Relaxed structures: Hf5GaSb3

In Hf5GaSb3, one Ga atom in 4 was replaced by Al or Ge. All runs used one cell of 36 atoms, in which the atoms and the lattice relaxed.

Al substituting for Ga in Hf5GaSb3 (P63/mcm), 1 in 4, relaxed in r2SCAN:
{"group": "P-31m", "cell": {"a": 8.591, "c": 11.518}, "sites": [["Al", "1a", 0, 0, 0], ["Ga", "1b", 0, 0, 0.5], ["Ga", "2e", 0, 0, 0.2473], ["Hf", "2c", "1/3", "2/3", 0], ["Hf", "2d", "1/3", "2/3", 0.5], ["Hf", "4h", "1/3", "2/3", 0.2498], ["Hf", "6k", 0, 0.267, 0.6252], ["Hf", "6k", 0, 0.2708, 0.126], ["Sb", "6k", 0, 0.3887, 0.8755], ["Sb", "6k", 0, 0.3909, 0.3752]]}

Al substituting for Ga in Hf5GaSb3 (P63/mcm), 1 in 4, relaxed in PBEsol:
{"group": "P-31m", "cell": {"a": 8.521, "c": 11.439}, "sites": [["Al", "1a", 0, 0, 0], ["Ga", "1b", 0, 0, 0.5], ["Ga", "2e", 0, 0, 0.2476], ["Hf", "2c", "1/3", "2/3", 0], ["Hf", "2d", "1/3", "2/3", 0.5], ["Hf", "4h", "1/3", "2/3", 0.2498], ["Hf", "6k", 0, 0.2681, 0.6252], ["Hf", "6k", 0, 0.2719, 0.1262], ["Sb", "6k", 0, 0.3877, 0.8755], ["Sb", "6k", 0, 0.39, 0.3753]]}

Al substituting for Ga in Hf5GaSb3 (P63/mcm), 1 in 4, relaxed in HSE06:
{"group": "P-31m", "cell": {"a": 8.591, "c": 11.517}, "sites": [["Al", "1a", 0, 0, 0], ["Ga", "1b", 0, 0, 0.5], ["Ga", "2e", 0, 0, 0.2478], ["Hf", "2c", "1/3", "2/3", 0], ["Hf", "2d", "1/3", "2/3", 0.5], ["Hf", "4h", "1/3", "2/3", 0.2498], ["Hf", "6k", 0, 0.2677, 0.6252], ["Hf", "6k", 0, 0.2708, 0.1259], ["Sb", "6k", 0, 0.3893, 0.8754], ["Sb", "6k", 0, 0.3911, 0.3751]]}

Al substituting for Ga in Hf5GaSb3 (P63/mcm), 1 in 4, relaxed in HSEsol:
{"group": "P-31m", "cell": {"a": 8.514, "c": 11.425}, "sites": [["Al", "1a", 0, 0, 0], ["Ga", "1b", 0, 0, 0.5], ["Ga", "2e", 0, 0, 0.2479], ["Hf", "2c", "1/3", "2/3", 0], ["Hf", "2d", "1/3", "2/3", 0.5], ["Hf", "4h", "1/3", "2/3", 0.2498], ["Hf", "6k", 0, 0.2676, 0.6251], ["Hf", "6k", 0, 0.2709, 0.1261], ["Sb", "6k", 0, 0.3889, 0.8755], ["Sb", "6k", 0, 0.3909, 0.3752]]}

Ge substituting for Ga in Hf5GaSb3 (P63/mcm), 1 in 4, relaxed in r2SCAN:
{"group": "P-31m", "cell": {"a": 8.586, "c": 11.523}, "sites": [["Ga", "1b", 0, 0, 0.5], ["Ga", "2e", 0, 0, 0.2525], ["Ge", "1a", 0, 0, 0], ["Hf", "2c", "1/3", "2/3", 0], ["Hf", "2d", "1/3", "2/3", 0.5], ["Hf", "4h", "1/3", "2/3", 0.2502], ["Hf", "6k", 0, 0.2667, 0.1247], ["Hf", "6k", 0, 0.2687, 0.625], ["Sb", "6k", 0, 0.3901, 0.3754], ["Sb", "6k", 0, 0.3925, 0.8741]]}

Ge substituting for Ga in Hf5GaSb3 (P63/mcm), 1 in 4, relaxed in PBEsol:
{"group": "P-31m", "cell": {"a": 8.516, "c": 11.441}, "sites": [["Ga", "1b", 0, 0, 0.5], ["Ga", "2e", 0, 0, 0.2523], ["Ge", "1a", 0, 0, 0], ["Hf", "2c", "1/3", "2/3", 0], ["Hf", "2d", "1/3", "2/3", 0.5], ["Hf", "4h", "1/3", "2/3", 0.2502], ["Hf", "6k", 0, 0.2676, 0.1245], ["Hf", "6k", 0, 0.2697, 0.625], ["Sb", "6k", 0, 0.3891, 0.3753], ["Sb", "6k", 0, 0.3915, 0.8741]]}

Ge substituting for Ga in Hf5GaSb3 (P63/mcm), 1 in 4, relaxed in HSE06:
{"group": "P-31m", "cell": {"a": 8.586, "c": 11.52}, "sites": [["Ga", "1b", 0, 0, 0.5], ["Ga", "2e", 0, 0, 0.2523], ["Ge", "1a", 0, 0, 0], ["Hf", "2c", "1/3", "2/3", 0], ["Hf", "2d", "1/3", "2/3", 0.5], ["Hf", "4h", "1/3", "2/3", 0.2502], ["Hf", "6k", 0, 0.267, 0.1245], ["Hf", "6k", 0, 0.2691, 0.6251], ["Sb", "6k", 0, 0.3903, 0.3754], ["Sb", "6k", 0, 0.3928, 0.8741]]}

Ge substituting for Ga in Hf5GaSb3 (P63/mcm), 1 in 4, relaxed in HSEsol:
{"group": "P-31m", "cell": {"a": 8.509, "c": 11.426}, "sites": [["Ga", "1b", 0, 0, 0.5], ["Ga", "2e", 0, 0, 0.2523], ["Ge", "1a", 0, 0, 0], ["Hf", "2c", "1/3", "2/3", 0], ["Hf", "2d", "1/3", "2/3", 0.5], ["Hf", "4h", "1/3", "2/3", 0.2502], ["Hf", "6k", 0, 0.2669, 0.1245], ["Hf", "6k", 0, 0.269, 0.625], ["Sb", "6k", 0, 0.3901, 0.3753], ["Sb", "6k", 0, 0.3926, 0.8741]]}
